Relaxed structures from a DFT study of the Al vacancy on Al/Cu-terminated θ-CuAl2(101)

They can include metastable forms and reference structures, such as a clean host or a free molecule. Learned potentials proposed many of the starting structures, and made any amorphous part.

A slab (Al65Cu30), relaxed in r2SCAN with the first 54 atoms held:
95
Lattice="7.3883 -9.4601 0 7.2375 9.4601 0 0 0 24" pbc="T T F"
Al 9.391 -6.684 6.5
Al 5.697 -1.953 6.5
Al 10.572 -1.953 6.5
Al 6.878 2.777 6.5
Al 11.753 2.777 6.5
Al 8.059 7.507 6.5
Cu 4.436 -4.151 6.84
Cu 9.311 -4.151 6.84
Cu 0.741 0.579 6.84
Cu 5.617 0.579 6.84
Cu 10.492 0.579 6.84
Cu 6.798 5.309 6.84
Al 6.873 -4.842 7.18
Al 3.179 -0.112 7.18
Al 8.054 -0.112 7.18
Al 12.93 -0.112 7.18
Al 4.36 4.618 7.18
Al 9.235 4.618 7.18
Al 6.873 -7.267 8.374
Al 3.179 -2.537 8.374
Al 8.054 -2.537 8.374
Al 4.36 2.193 8.374
Al 9.235 2.193 8.374
Al 5.541 6.923 8.374
Cu 5.617 -3.229 8.714
Cu 10.492 -3.229 8.714
Cu 1.923 1.502 8.714
Cu 6.798 1.502 8.714
Cu 11.673 1.502 8.714
Cu 7.979 6.232 8.714
Al 4.355 -5.426 9.055
Al 9.231 -5.426 9.055
Al 0.661 -0.696 9.055
Al 5.537 -0.696 9.055
Al 10.412 -0.696 9.055
Al 6.718 4.034 9.055
Al 6.878 -4.839 10.248
Al 3.184 -0.109 10.248
Al 8.059 -0.109 10.248
Al 12.934 -0.109 10.248
Al 4.365 4.622 10.248
Al 9.24 4.622 10.248
Cu 5.617 -7.036 10.588
Cu 1.923 -2.306 10.588
Cu 6.798 -2.306 10.588
Cu 11.673 -2.306 10.588
Cu 3.104 2.424 10.588
Cu 7.979 2.424 10.588
Al 8.054 -7.727 10.929
Al 4.36 -2.997 10.929
Al 9.236 -2.997 10.929
Al 5.541 1.733 10.929
Al 10.417 1.733 10.929
Al 6.722 6.463 10.929
Al 4.41 -5.452 12.182
Al 9.274 -5.445 12.182
Al 0.715 -0.695 12.171
Al 5.61 -0.695 12.187
Al 10.463 -0.728 12.18
Al 6.779 4.024 12.163
Cu 6.817 -6.116 12.631
Al 6.982 -3.673 12.618
Al 11.656 -3.633 12.613
Cu 3.145 -1.364 12.551
Cu 8.017 -1.367 12.595
Cu 12.882 -1.349 12.594
Al 7.991 1.076 12.63
Al 12.974 1.087 12.637
Cu 4.334 3.39 12.609
Cu 9.181 3.361 12.62
Al 9.221 5.814 12.613
Al 3.146 1.14 12.753
Cu 9.345 -3.146 13.631
Al 4.479 -2.997 13.694
Al 10.44 1.673 13.749
Al 5.559 1.705 13.803
Al 6.76 6.452 13.759
Al 8.217 -7.614 13.955
Cu 1.953 -0.164 14.486
Cu 5.682 -4.759 14.614
Cu 11.778 -0.018 14.643
Cu 8.136 4.736 14.635
Al 10.569 -5.047 14.739
Al 9.301 -0.679 14.728
Cu 6.922 -0.034 14.678
Al 8.011 -5.082 14.847
Al 4.391 -0.545 14.771
Al 14.159 -0.446 14.788
Al 5.729 4.224 14.824
Al 10.5 4.23 14.796
Al 11.568 -2.394 14.922
Al 5.606 -7.15 15.015
Al 2.014 -2.481 15.04
Al 6.947 -2.444 14.956
Al 7.971 2.328 15.011

A slab (Al65Cu30), relaxed in r2SCAN with the first 54 atoms held:
95
Lattice="7.3883 -9.4601 0 7.2375 9.4601 0 0 0 24" pbc="T T F"
Al 9.391 -6.684 6.5
Al 5.697 -1.953 6.5
Al 10.572 -1.953 6.5
Al 6.878 2.777 6.5
Al 11.753 2.777 6.5
Al 8.059 7.507 6.5
Cu 4.436 -4.151 6.84
Cu 9.311 -4.151 6.84
Cu 0.741 0.579 6.84
Cu 5.617 0.579 6.84
Cu 10.492 0.579 6.84
Cu 6.798 5.309 6.84
Al 6.873 -4.842 7.18
Al 3.179 -0.112 7.18
Al 8.054 -0.112 7.18
Al 12.93 -0.112 7.18
Al 4.36 4.618 7.18
Al 9.235 4.618 7.18
Al 6.873 -7.267 8.374
Al 3.179 -2.537 8.374
Al 8.054 -2.537 8.374
Al 4.36 2.193 8.374
Al 9.235 2.193 8.374
Al 5.541 6.923 8.374
Cu 5.617 -3.229 8.714
Cu 10.492 -3.229 8.714
Cu 1.923 1.502 8.714
Cu 6.798 1.502 8.714
Cu 11.673 1.502 8.714
Cu 7.979 6.232 8.714
Al 4.355 -5.426 9.055
Al 9.231 -5.426 9.055
Al 0.661 -0.696 9.055
Al 5.537 -0.696 9.055
Al 10.412 -0.696 9.055
Al 6.718 4.034 9.055
Al 6.878 -4.839 10.248
Al 3.184 -0.109 10.248
Al 8.059 -0.109 10.248
Al 12.934 -0.109 10.248
Al 4.365 4.622 10.248
Al 9.24 4.622 10.248
Cu 5.617 -7.036 10.588
Cu 1.923 -2.306 10.588
Cu 6.798 -2.306 10.588
Cu 11.673 -2.306 10.588
Cu 3.104 2.424 10.588
Cu 7.979 2.424 10.588
Al 8.054 -7.727 10.929
Al 4.36 -2.997 10.929
Al 9.236 -2.997 10.929
Al 5.541 1.733 10.929
Al 10.417 1.733 10.929
Al 6.722 6.463 10.929
Al 4.409 -5.429 12.236
Al 9.272 -5.429 12.185
Al 0.723 -0.708 12.179
Al 5.626 -0.691 12.213
Al 10.509 -0.7 12.209
Al 6.759 3.963 12.215
Cu 6.829 -6.091 12.607
Al 11.744 -3.658 12.636
Al 6.846 -3.641 12.636
Cu 3.132 -1.35 12.597
Cu 8.028 -1.36 12.599
Al 3.285 1.074 12.606
Al 12.935 1.066 12.623
Cu 4.274 3.385 12.57
Cu 9.203 3.382 12.579
Al 9.164 5.823 12.631
Cu 12.927 -1.416 12.669
Al 8.013 1.105 12.658
Cu 5.635 1.673 13.564
Al 8.197 -7.718 13.751
Al 4.389 -2.974 13.786
Al 9.296 -3.012 13.782
Al 10.469 1.771 13.827
Al 6.837 6.249 13.86
Cu 5.647 -4.774 14.613
Cu 10.552 -4.808 14.635
Cu 2.115 -0.004 14.621
Cu 11.829 0.002 14.646
Cu 7.002 0.066 14.679
Al 5.529 4.08 14.749
Al 8.054 -5.185 14.813
Al 9.347 -0.512 14.81
Al 4.539 -0.372 14.784
Al 7.854 2.661 14.83
Al 10.255 4.366 14.808
Al 6.849 8.925 14.786
Al 5.748 -7.165 15.015
Al 1.917 -2.388 14.984
Al 11.717 -2.419 14.998
Al 6.789 -2.34 14.986
Al 3.333 2.247 14.975

A slab (Al65Cu30), relaxed in r2SCAN with the first 54 atoms held:
95
Lattice="7.3883 -9.4601 0 7.2375 9.4601 0 0 0 24" pbc="T T F"
Al 9.391 -6.684 6.5
Al 5.697 -1.953 6.5
Al 10.572 -1.953 6.5
Al 6.878 2.777 6.5
Al 11.753 2.777 6.5
Al 8.059 7.507 6.5
Cu 4.436 -4.151 6.84
Cu 9.311 -4.151 6.84
Cu 0.741 0.579 6.84
Cu 5.617 0.579 6.84
Cu 10.492 0.579 6.84
Cu 6.798 5.309 6.84
Al 6.873 -4.842 7.18
Al 3.179 -0.112 7.18
Al 8.054 -0.112 7.18
Al 12.93 -0.112 7.18
Al 4.36 4.618 7.18
Al 9.235 4.618 7.18
Al 6.873 -7.267 8.374
Al 3.179 -2.537 8.374
Al 8.054 -2.537 8.374
Al 4.36 2.193 8.374
Al 9.235 2.193 8.374
Al 5.541 6.923 8.374
Cu 5.617 -3.229 8.714
Cu 10.492 -3.229 8.714
Cu 1.923 1.502 8.714
Cu 6.798 1.502 8.714
Cu 11.673 1.502 8.714
Cu 7.979 6.232 8.714
Al 4.355 -5.426 9.055
Al 9.231 -5.426 9.055
Al 0.661 -0.696 9.055
Al 5.537 -0.696 9.055
Al 10.412 -0.696 9.055
Al 6.718 4.034 9.055
Al 6.878 -4.839 10.248
Al 3.184 -0.109 10.248
Al 8.059 -0.109 10.248
Al 12.934 -0.109 10.248
Al 4.365 4.622 10.248
Al 9.24 4.622 10.248
Cu 5.617 -7.036 10.588
Cu 1.923 -2.306 10.588
Cu 6.798 -2.306 10.588
Cu 11.673 -2.306 10.588
Cu 3.104 2.424 10.588
Cu 7.979 2.424 10.588
Al 8.054 -7.727 10.929
Al 4.36 -2.997 10.929
Al 9.236 -2.997 10.929
Al 5.541 1.733 10.929
Al 10.417 1.733 10.929
Al 6.722 6.463 10.929
Al 6.743 4.012 12.132
Al 4.416 -5.431 12.181
Al 9.291 -5.445 12.186
Al 0.723 -0.702 12.174
Al 5.592 -0.691 12.155
Al 10.485 -0.702 12.201
Cu 6.81 -6.094 12.612
Al 11.787 -3.668 12.624
Al 6.883 -3.649 12.617
Cu 12.923 -1.386 12.625
Cu 3.139 -1.343 12.588
Cu 8.01 -1.343 12.559
Al 3.273 1.091 12.636
Al 12.841 1.078 12.626
Cu 4.311 3.328 12.601
Cu 9.218 3.38 12.558
Al 9.234 5.804 12.643
Al 7.966 1.18 12.761
Al 8.098 -7.757 13.713
Al 9.342 -2.987 13.724
Al 4.455 -2.984 13.756
Al 10.411 1.733 13.834
Al 6.891 6.375 13.817
Al 5.725 2.016 14.162
Cu 6.784 -0.111 14.474
Cu 5.576 4.473 14.543
Cu 10.565 -4.783 14.569
Cu 5.766 -4.746 14.64
Cu 11.741 -0.083 14.643
Cu 2.028 0.005 14.609
Al 7.939 3.954 14.697
Al 8.145 -5.215 14.793
Al 9.217 -0.524 14.768
Al 14.165 -0.517 14.789
Al 4.401 -0.411 14.794
Al 10.527 4.317 14.845
Al 5.617 -7.157 15.008
Al 6.908 -2.451 15.033
Al 11.815 -2.524 15.043
Al 2.03 -2.38 14.975
Al 3.071 2.314 15.029

A slab (Al65Cu30), relaxed in r2SCAN with the first 54 atoms held:
95
Lattice="7.3883 -9.4601 0 7.2375 9.4601 0 0 0 24" pbc="T T F"
Al 9.391 -6.684 6.5
Al 5.697 -1.953 6.5
Al 10.572 -1.953 6.5
Al 6.878 2.777 6.5
Al 11.753 2.777 6.5
Al 8.059 7.507 6.5
Cu 4.436 -4.151 6.84
Cu 9.311 -4.151 6.84
Cu 0.741 0.579 6.84
Cu 5.617 0.579 6.84
Cu 10.492 0.579 6.84
Cu 6.798 5.309 6.84
Al 6.873 -4.842 7.18
Al 3.179 -0.112 7.18
Al 8.054 -0.112 7.18
Al 12.93 -0.112 7.18
Al 4.36 4.618 7.18
Al 9.235 4.618 7.18
Al 6.873 -7.267 8.374
Al 3.179 -2.537 8.374
Al 8.054 -2.537 8.374
Al 4.36 2.193 8.374
Al 9.235 2.193 8.374
Al 5.541 6.923 8.374
Cu 5.617 -3.229 8.714
Cu 10.492 -3.229 8.714
Cu 1.923 1.502 8.714
Cu 6.798 1.502 8.714
Cu 11.673 1.502 8.714
Cu 7.979 6.232 8.714
Al 4.355 -5.426 9.055
Al 9.231 -5.426 9.055
Al 0.661 -0.696 9.055
Al 5.537 -0.696 9.055
Al 10.412 -0.696 9.055
Al 6.718 4.034 9.055
Al 6.878 -4.839 10.248
Al 3.184 -0.109 10.248
Al 8.059 -0.109 10.248
Al 12.934 -0.109 10.248
Al 4.365 4.622 10.248
Al 9.24 4.622 10.248
Cu 5.617 -7.036 10.588
Cu 1.923 -2.306 10.588
Cu 6.798 -2.306 10.588
Cu 11.673 -2.306 10.588
Cu 3.104 2.424 10.588
Cu 7.979 2.424 10.588
Al 8.054 -7.727 10.929
Al 4.36 -2.997 10.929
Al 9.236 -2.997 10.929
Al 5.541 1.733 10.929
Al 10.417 1.733 10.929
Al 6.722 6.463 10.929
Al 9.291 -5.464 12.206
Al 4.403 -5.425 12.189
Al 0.724 -0.695 12.173
Al 5.641 -0.706 12.236
Al 10.483 -0.707 12.197
Al 6.774 3.986 12.239
Cu 6.802 -6.097 12.618
Al 6.896 -3.655 12.627
Al 11.725 -3.648 12.643
Cu 3.119 -1.359 12.604
Cu 12.901 -1.345 12.605
Al 8.006 1.069 12.63
Al 12.904 1.095 12.617
Cu 4.312 3.4 12.56
Cu 9.199 3.376 12.602
Al 9.222 5.817 12.633
Cu 8.071 -1.416 12.655
Al 3.292 1.09 12.653
Cu 5.651 1.66 13.54
Al 8.181 -7.728 13.722
Al 9.41 -3.175 13.835
Al 4.441 -2.949 13.789
Al 10.428 1.738 13.815
Al 6.74 6.421 13.794
Cu 5.724 -4.726 14.631
Cu 2.099 0.009 14.635
Cu 11.819 0.035 14.639
Cu 8.085 4.697 14.645
Cu 6.95 -0.029 14.65
Al 5.488 4.158 14.748
Al 8.102 -5.24 14.821
Al 9.335 -0.563 14.804
Al 14.22 -0.471 14.799
Al 4.495 -0.354 14.788
Al 3.153 2.653 14.849
Al 10.487 4.287 14.807
Al 5.656 -7.12 14.996
Al 1.917 -2.387 15.01
Al 6.911 -2.423 15.003
Al 11.719 -2.357 14.975
Al 7.787 2.333 14.955

A slab (Al65Cu30), relaxed in r2SCAN with the first 54 atoms held:
95
Lattice="7.3883 -9.4601 0 7.2375 9.4601 0 0 0 24" pbc="T T F"
Al 9.391 -6.684 6.5
Al 5.697 -1.953 6.5
Al 10.572 -1.953 6.5
Al 6.878 2.777 6.5
Al 11.753 2.777 6.5
Al 8.059 7.507 6.5
Cu 4.436 -4.151 6.84
Cu 9.311 -4.151 6.84
Cu 0.741 0.579 6.84
Cu 5.617 0.579 6.84
Cu 10.492 0.579 6.84
Cu 6.798 5.309 6.84
Al 6.873 -4.842 7.18
Al 3.179 -0.112 7.18
Al 8.054 -0.112 7.18
Al 12.93 -0.112 7.18
Al 4.36 4.618 7.18
Al 9.235 4.618 7.18
Al 6.873 -7.267 8.374
Al 3.179 -2.537 8.374
Al 8.054 -2.537 8.374
Al 4.36 2.193 8.374
Al 9.235 2.193 8.374
Al 5.541 6.923 8.374
Cu 5.617 -3.229 8.714
Cu 10.492 -3.229 8.714
Cu 1.923 1.502 8.714
Cu 6.798 1.502 8.714
Cu 11.673 1.502 8.714
Cu 7.979 6.232 8.714
Al 4.355 -5.426 9.055
Al 9.231 -5.426 9.055
Al 0.661 -0.696 9.055
Al 5.537 -0.696 9.055
Al 10.412 -0.696 9.055
Al 6.718 4.034 9.055
Al 6.878 -4.839 10.248
Al 3.184 -0.109 10.248
Al 8.059 -0.109 10.248
Al 12.934 -0.109 10.248
Al 4.365 4.622 10.248
Al 9.24 4.622 10.248
Cu 5.617 -7.036 10.588
Cu 1.923 -2.306 10.588
Cu 6.798 -2.306 10.588
Cu 11.673 -2.306 10.588
Cu 3.104 2.424 10.588
Cu 7.979 2.424 10.588
Al 8.054 -7.727 10.929
Al 4.36 -2.997 10.929
Al 9.236 -2.997 10.929
Al 5.541 1.733 10.929
Al 10.417 1.733 10.929
Al 6.722 6.463 10.929
Al 9.264 -5.447 12.141
Al 4.41 -5.435 12.189
Al 0.725 -0.7 12.179
Al 5.622 -0.696 12.212
Al 10.482 -0.706 12.193
Al 6.777 4.005 12.16
Cu 3.137 -1.358 12.535
Cu 6.826 -6.105 12.638
Al 6.858 -3.655 12.621
Al 11.707 -3.65 12.637
Cu 8.043 -1.397 12.627
Cu 12.893 -1.355 12.599
Al 8.006 1.069 12.621
Al 13.006 1.087 12.629
Cu 4.328 3.403 12.557
Cu 9.192 3.374 12.601
Al 9.178 5.821 12.623
Al 3.268 1.154 12.779
Cu 5.678 1.636 13.512
Al 10.466 1.719 13.746
Al 9.338 -3.094 13.796
Al 4.395 -2.96 13.752
Al 6.713 6.393 13.802
Al 8.276 -7.62 13.923
Cu 2.014 -0.161 14.485
Cu 5.627 -4.744 14.606
Cu 11.825 0.031 14.623
Cu 8.089 4.679 14.649
Al 10.512 -5.351 14.707
Al 4.463 -0.411 14.748
Cu 6.939 -0.041 14.657
Al 5.688 4.007 14.715
Al 9.329 -0.525 14.805
Al 14.204 -0.477 14.786
Al 10.456 4.25 14.796
Al 7.939 -5.131 14.888
Al 5.66 -7.137 15.004
Al 6.812 -2.418 14.997
Al 11.674 -2.349 14.966
Al 7.89 2.274 14.971
Al 9.142 6.98 15.057

A slab (Al65Cu30), relaxed in r2SCAN with the first 54 atoms held:
95
Lattice="7.3883 -9.4601 0 7.2375 9.4601 0 0 0 24" pbc="T T F"
Al 9.391 -6.684 6.5
Al 5.697 -1.953 6.5
Al 10.572 -1.953 6.5
Al 6.878 2.777 6.5
Al 11.753 2.777 6.5
Al 8.059 7.507 6.5
Cu 4.436 -4.151 6.84
Cu 9.311 -4.151 6.84
Cu 0.741 0.579 6.84
Cu 5.617 0.579 6.84
Cu 10.492 0.579 6.84
Cu 6.798 5.309 6.84
Al 6.873 -4.842 7.18
Al 3.179 -0.112 7.18
Al 8.054 -0.112 7.18
Al 12.93 -0.112 7.18
Al 4.36 4.618 7.18
Al 9.235 4.618 7.18
Al 6.873 -7.267 8.374
Al 3.179 -2.537 8.374
Al 8.054 -2.537 8.374
Al 4.36 2.193 8.374
Al 9.235 2.193 8.374
Al 5.541 6.923 8.374
Cu 5.617 -3.229 8.714
Cu 10.492 -3.229 8.714
Cu 1.923 1.502 8.714
Cu 6.798 1.502 8.714
Cu 11.673 1.502 8.714
Cu 7.979 6.232 8.714
Al 4.355 -5.426 9.055
Al 9.231 -5.426 9.055
Al 0.661 -0.696 9.055
Al 5.537 -0.696 9.055
Al 10.412 -0.696 9.055
Al 6.718 4.034 9.055
Al 6.878 -4.839 10.248
Al 3.184 -0.109 10.248
Al 8.059 -0.109 10.248
Al 12.934 -0.109 10.248
Al 4.365 4.622 10.248
Al 9.24 4.622 10.248
Cu 5.617 -7.036 10.588
Cu 1.923 -2.306 10.588
Cu 6.798 -2.306 10.588
Cu 11.673 -2.306 10.588
Cu 3.104 2.424 10.588
Cu 7.979 2.424 10.588
Al 8.054 -7.727 10.929
Al 4.36 -2.997 10.929
Al 9.236 -2.997 10.929
Al 5.541 1.733 10.929
Al 10.417 1.733 10.929
Al 6.722 6.463 10.929
Al 4.401 -5.43 12.173
Al 9.285 -5.427 12.168
Al 0.732 -0.705 12.183
Al 5.598 -0.721 12.173
Al 10.482 -0.721 12.233
Al 6.773 4.042 12.182
Cu 4.327 3.363 12.546
Cu 6.818 -6.084 12.602
Al 6.934 -3.646 12.639
Cu 3.131 -1.369 12.607
Cu 8.011 -1.38 12.622
Cu 12.925 -1.354 12.57
Al 3.18 1.076 12.61
Al 8.093 1.064 12.623
Al 12.937 1.08 12.615
Cu 9.183 3.382 12.617
Al 9.123 5.835 12.63
Al 11.711 -3.599 12.752
Al 8.162 -7.725 13.728
Al 4.418 -3.037 13.72
Al 5.629 1.703 13.699
Al 10.523 1.738 13.761
Al 6.686 6.489 13.891
Al 9.386 -2.905 13.956
Cu 10.508 -4.922 14.482
Cu 11.777 -0.115 14.515
Cu 5.7 -4.788 14.628
Cu 2.062 -0.03 14.624
Cu 6.892 -0.045 14.612
Cu 8.049 4.713 14.66
Al 8.084 -5.185 14.802
Al 4.446 -0.507 14.793
Al 14.201 -0.419 14.806
Al 5.555 4.166 14.769
Al 10.451 4.255 14.811
Al 9.274 -0.387 14.852
Al 5.681 -7.204 15.015
Al 1.932 -2.419 15.022
Al 6.801 -2.437 15.021
Al 8.008 2.303 14.996
Al 3.211 2.22 15.052

A slab (Al65Cu30), relaxed in r2SCAN with the first 54 atoms held:
95
Lattice="7.3883 -9.4601 0 7.2375 9.4601 0 0 0 24" pbc="T T F"
Al 9.391 -6.684 6.5
Al 5.697 -1.953 6.5
Al 10.572 -1.953 6.5
Al 6.878 2.777 6.5
Al 11.753 2.777 6.5
Al 8.059 7.507 6.5
Cu 4.436 -4.151 6.84
Cu 9.311 -4.151 6.84
Cu 0.741 0.579 6.84
Cu 5.617 0.579 6.84
Cu 10.492 0.579 6.84
Cu 6.798 5.309 6.84
Al 6.873 -4.842 7.18
Al 3.179 -0.112 7.18
Al 8.054 -0.112 7.18
Al 12.93 -0.112 7.18
Al 4.36 4.618 7.18
Al 9.235 4.618 7.18
Al 6.873 -7.267 8.374
Al 3.179 -2.537 8.374
Al 8.054 -2.537 8.374
Al 4.36 2.193 8.374
Al 9.235 2.193 8.374
Al 5.541 6.923 8.374
Cu 5.617 -3.229 8.714
Cu 10.492 -3.229 8.714
Cu 1.923 1.502 8.714
Cu 6.798 1.502 8.714
Cu 11.673 1.502 8.714
Cu 7.979 6.232 8.714
Al 4.355 -5.426 9.055
Al 9.231 -5.426 9.055
Al 0.661 -0.696 9.055
Al 5.537 -0.696 9.055
Al 10.412 -0.696 9.055
Al 6.718 4.034 9.055
Al 6.878 -4.839 10.248
Al 3.184 -0.109 10.248
Al 8.059 -0.109 10.248
Al 12.934 -0.109 10.248
Al 4.365 4.622 10.248
Al 9.24 4.622 10.248
Cu 5.617 -7.036 10.588
Cu 1.923 -2.306 10.588
Cu 6.798 -2.306 10.588
Cu 11.673 -2.306 10.588
Cu 3.104 2.424 10.588
Cu 7.979 2.424 10.588
Al 8.054 -7.727 10.929
Al 4.36 -2.997 10.929
Al 9.236 -2.997 10.929
Al 5.541 1.733 10.929
Al 10.417 1.733 10.929
Al 6.722 6.463 10.929
Al 4.458 -5.44 12.201
Al 9.278 -5.439 12.163
Al 0.736 -0.694 12.224
Al 5.59 -0.712 12.203
Al 10.48 -0.715 12.19
Al 6.776 4.027 12.195
Cu 6.882 -6.139 12.644
Al 6.894 -3.673 12.62
Al 11.758 -3.662 12.628
Cu 3.14 -1.35 12.615
Cu 8.01 -1.363 12.61
Cu 12.887 -1.372 12.625
Al 3.018 1.127 12.633
Al 8.038 1.079 12.629
Al 13.092 1.069 12.63
Cu 4.306 3.355 12.614
Cu 9.188 3.369 12.619
Al 9.257 5.808 12.637
Al 10.511 1.702 13.707
Al 4.457 -3.015 13.764
Al 9.316 -3.007 13.78
Al 5.589 1.697 13.768
Al 6.807 6.435 13.775
Cu 5.788 -4.768 14.644
Cu 10.629 -4.763 14.65
Cu 6.908 -0.056 14.645
Cu 11.84 0.003 14.633
Cu 1.96 0.085 14.56
Al 8.165 -5.321 14.726
Cu 8.148 4.712 14.677
Al 4.373 -0.485 14.817
Al 9.327 -0.476 14.817
Al 14.221 -0.435 14.814
Al 5.635 4.213 14.823
Al 10.54 4.218 14.805
Al 5.667 -7.148 14.962
Al 6.864 -2.451 15.021
Al 11.732 -2.399 15.012
Al 1.984 -2.33 14.988
Al 3.06 2.303 14.996
Al 8.002 2.3 15.009

A slab (Al65Cu30), relaxed in r2SCAN with the first 54 atoms held:
95
Lattice="7.3883 -9.4601 0 7.2375 9.4601 0 0 0 24" pbc="T T F"
Al 9.391 -6.684 6.5
Al 5.697 -1.953 6.5
Al 10.572 -1.953 6.5
Al 6.878 2.777 6.5
Al 11.753 2.777 6.5
Al 8.059 7.507 6.5
Cu 4.436 -4.151 6.84
Cu 9.311 -4.151 6.84
Cu 0.741 0.579 6.84
Cu 5.617 0.579 6.84
Cu 10.492 0.579 6.84
Cu 6.798 5.309 6.84
Al 6.873 -4.842 7.18
Al 3.179 -0.112 7.18
Al 8.054 -0.112 7.18
Al 12.93 -0.112 7.18
Al 4.36 4.618 7.18
Al 9.235 4.618 7.18
Al 6.873 -7.267 8.374
Al 3.179 -2.537 8.374
Al 8.054 -2.537 8.374
Al 4.36 2.193 8.374
Al 9.235 2.193 8.374
Al 5.541 6.923 8.374
Cu 5.617 -3.229 8.714
Cu 10.492 -3.229 8.714
Cu 1.923 1.502 8.714
Cu 6.798 1.502 8.714
Cu 11.673 1.502 8.714
Cu 7.979 6.232 8.714
Al 4.355 -5.426 9.055
Al 9.231 -5.426 9.055
Al 0.661 -0.696 9.055
Al 5.537 -0.696 9.055
Al 10.412 -0.696 9.055
Al 6.718 4.034 9.055
Al 6.878 -4.839 10.248
Al 3.184 -0.109 10.248
Al 8.059 -0.109 10.248
Al 12.934 -0.109 10.248
Al 4.365 4.622 10.248
Al 9.24 4.622 10.248
Cu 5.617 -7.036 10.588
Cu 1.923 -2.306 10.588
Cu 6.798 -2.306 10.588
Cu 11.673 -2.306 10.588
Cu 3.104 2.424 10.588
Cu 7.979 2.424 10.588
Al 8.054 -7.727 10.929
Al 4.36 -2.997 10.929
Al 9.236 -2.997 10.929
Al 5.541 1.733 10.929
Al 10.417 1.733 10.929
Al 6.722 6.463 10.929
Al 4.424 -5.446 12.191
Al 9.307 -5.423 12.225
Al 0.719 -0.703 12.194
Al 5.638 -0.709 12.2
Al 10.458 -0.709 12.162
Al 6.772 4.018 12.206
Cu 6.831 -6.103 12.625
Al 7.039 -3.661 12.63
Al 11.591 -3.603 12.633
Cu 3.131 -1.361 12.618
Cu 8.062 -1.408 12.643
Cu 12.876 -1.375 12.614
Al 3.202 1.078 12.637
Al 8.075 1.057 12.621
Al 12.939 1.068 12.629
Cu 4.322 3.381 12.616
Cu 9.192 3.368 12.611
Al 9.217 5.809 12.629
Al 4.455 -3.03 13.705
Al 8.14 -7.755 13.774
Al 5.638 1.715 13.764
Al 10.496 1.723 13.78
Al 6.769 6.428 13.772
Cu 5.783 -4.727 14.633
Cu 10.529 -4.643 14.561
Cu 6.968 -0.04 14.645
Cu 8.088 4.672 14.644
Al 9.346 -0.594 14.725
Cu 2.092 -0.018 14.677
Cu 11.81 -0.033 14.651
Al 8.165 -5.168 14.812
Al 4.483 -0.515 14.802
Al 14.205 -0.516 14.824
Al 5.554 4.244 14.819
Al 10.508 4.254 14.819
Al 5.675 -7.13 15.013
Al 1.947 -2.43 15.009
Al 6.849 -2.42 14.964
Al 11.631 -2.427 14.997
Al 8.045 2.278 15.023
Al 3.164 2.401 14.988
